Relaxed point defects in TaS2I2 (C2/m)

Each is one defect in a periodic cell, named by the atoms that it adds and removes. Nearby atoms may have rearranged, and its site needn't be the most stable one. Unless it was free, the lattice is the bulk crystal's, which may come from another functional.

One interstitial H atom (HI20S20Ta10, charge +1), loosely relaxed in r2SCAN+rVV10:
51
Lattice="0 -11.6424 0 -9.4406 0 7.0153 -8.3407 -5.8212 -6.9158" pbc="T T T"
Ta -8.325 -15.957 -6.823
Ta -8.328 -7.32 -6.819
I -7.071 -13.955 -5.242
I -7.061 -9.315 -5.237
S -8.659 -5.818 -4.954
H -6.121 -5.791 -5.017
S -3.74 -5.817 -2.062
S -7.337 -11.64 -2.026
S -10.904 -5.821 -2.002
S -14.448 -11.633 -1.94
I -4.855 -13.952 -1.652
I -4.848 -9.334 -1.655
I -11.981 -13.946 -1.593
I -11.989 -9.326 -1.588
I -8.433 -8.127 -1.643
I -8.424 -3.513 -1.632
S -1.794 -11.643 -0.877
S -5.418 -5.817 -0.928
S -8.982 -11.64 -0.847
S -12.55 -5.818 -0.824
S -16.074 -11.639 -0.739
Ta -7.141 -13.058 0.01
Ta -7.142 -10.222 0.011
Ta -10.698 -7.233 0.04
Ta -3.602 -7.229 -0.016
Ta -10.7 -4.41 0.038
Ta -3.596 -4.415 -0.009
Ta -14.223 -13.053 0.093
Ta -14.221 -10.228 0.098
S -15.723 -5.804 0.669
S -5.298 -11.643 0.868
S -8.854 -5.82 0.895
S -1.76 -5.823 0.883
S -12.381 -11.644 0.961
I -2.342 -9.282 1.65
I -5.846 -8.141 1.64
I -5.859 -3.514 1.644
I -9.413 -13.956 1.691
I -9.404 -9.331 1.699
I -12.962 -8.134 1.735
I -12.959 -3.507 1.733
I -2.343 -2.359 1.668
S -6.941 -11.641 2.049
S -3.418 -5.827 2.032
S -14.023 -11.644 2.143
S -10.492 -5.821 2.082
S -9.477 -11.635 5.132
I -7.199 -9.225 5.304
I -7.199 -2.401 5.322
I -10.737 -8.17 5.417
I -10.722 -3.484 5.4

One interstitial H atom (HI20S20Ta10, charge -1), loosely relaxed in r2SCAN+rVV10:
51
Lattice="0 -11.6424 0 -9.4406 0 7.0153 -8.3407 -5.8212 -6.9158" pbc="T T T"
Ta -8.341 -16.082 -6.901
Ta -8.344 -7.255 -6.903
I -7.105 -9.269 -5.251
I -7.094 -14.076 -5.247
S -8.174 -5.849 -4.861
S -7.256 -11.665 -2.053
S -3.733 -5.842 -2.018
S -14.322 -11.663 -1.863
S -10.87 -5.843 -1.945
I -4.82 -9.33 -1.652
I -11.977 -14.124 -1.632
I -11.981 -9.201 -1.635
I -8.385 -8.145 -1.621
I -8.384 -3.538 -1.614
I -4.818 -2.356 -1.65
I -15.5 -15.172 -1.504
I -15.508 -8.17 -1.501
S -8.914 -11.667 -0.889
S -1.841 -11.666 -0.888
S -5.385 -5.844 -0.855
S -16.014 -11.669 -0.738
S -12.493 -5.846 -0.739
H -11.354 -11.662 -0.342
Ta -7.084 -13.079 0
Ta -7.091 -10.252 0.001
Ta -3.546 -7.258 0.019
Ta -3.55 -4.432 0.022
Ta -10.642 -7.257 0.086
Ta -10.647 -4.433 0.088
Ta -14.174 -13.032 0.211
Ta -14.181 -10.3 0.215
S -12.127 -11.661 0.753
S -5.244 -11.664 0.858
S -8.781 -5.844 0.922
S -1.714 -5.844 0.909
S -15.955 -5.851 1.003
I -9.341 -13.964 1.69
I -9.35 -9.374 1.699
I -2.302 -9.369 1.656
I -5.817 -8.168 1.669
I -5.826 -3.533 1.678
I -2.295 -2.336 1.662
I -12.867 -8.164 1.798
I -12.876 -3.535 1.796
S -6.882 -11.667 2.041
S -10.404 -5.846 2.128
S -3.372 -5.848 2.066
S -14.351 -11.67 2.199
S -9.619 -11.667 4.976
I -10.701 -8.148 5.389
I -10.708 -3.539 5.385

One interstitial H atom (HI20S20Ta10, atomic moments summing to 0.7 μB), loosely relaxed in r2SCAN+rVV10:
51
Lattice="0 -11.6424 0 -9.4406 0 7.0153 -8.3407 -5.8212 -6.9158" pbc="T T T"
Ta -8.349 -16.082 -6.896
Ta -8.349 -7.256 -6.898
I -7.092 -14.055 -5.237
I -7.093 -9.283 -5.241
S -8.172 -5.85 -4.856
S -7.264 -11.665 -2.038
S -10.857 -5.843 -1.952
S -3.73 -5.843 -2.02
S -14.294 -11.664 -1.822
I -11.983 -14.118 -1.629
I -4.821 -9.34 -1.647
I -11.987 -9.205 -1.627
I -8.386 -8.146 -1.616
I -8.389 -3.533 -1.612
I -4.816 -2.348 -1.65
I -15.495 -15.165 -1.501
I -15.494 -8.171 -1.495
S -8.915 -11.666 -0.871
S -1.837 -11.668 -0.892
S -5.382 -5.846 -0.856
S -15.997 -11.673 -0.713
S -12.48 -5.846 -0.749
H -11.398 -11.659 -0.396
Ta -7.085 -13.081 0.011
Ta -7.091 -10.25 0.013
Ta -3.543 -7.259 0.016
Ta -3.547 -4.432 0.021
Ta -10.626 -7.253 0.082
Ta -10.631 -4.436 0.083
Ta -14.169 -13.12 0.207
Ta -14.174 -10.217 0.209
S -12.163 -11.663 0.704
S -5.247 -11.665 0.871
S -8.776 -5.843 0.936
S -1.71 -5.847 0.903
S -15.955 -5.848 1.007
I -9.356 -13.966 1.699
I -9.364 -9.371 1.712
I -2.285 -9.362 1.662
I -5.813 -8.168 1.673
I -5.829 -3.538 1.682
I -2.281 -2.336 1.666
I -12.889 -8.161 1.777
I -12.894 -3.54 1.781
S -14.388 -11.672 2.137
S -6.887 -11.667 2.052
S -10.408 -5.845 2.128
S -3.365 -5.85 2.063
S -9.609 -11.668 4.981
I -10.694 -8.149 5.379
I -10.702 -3.539 5.377
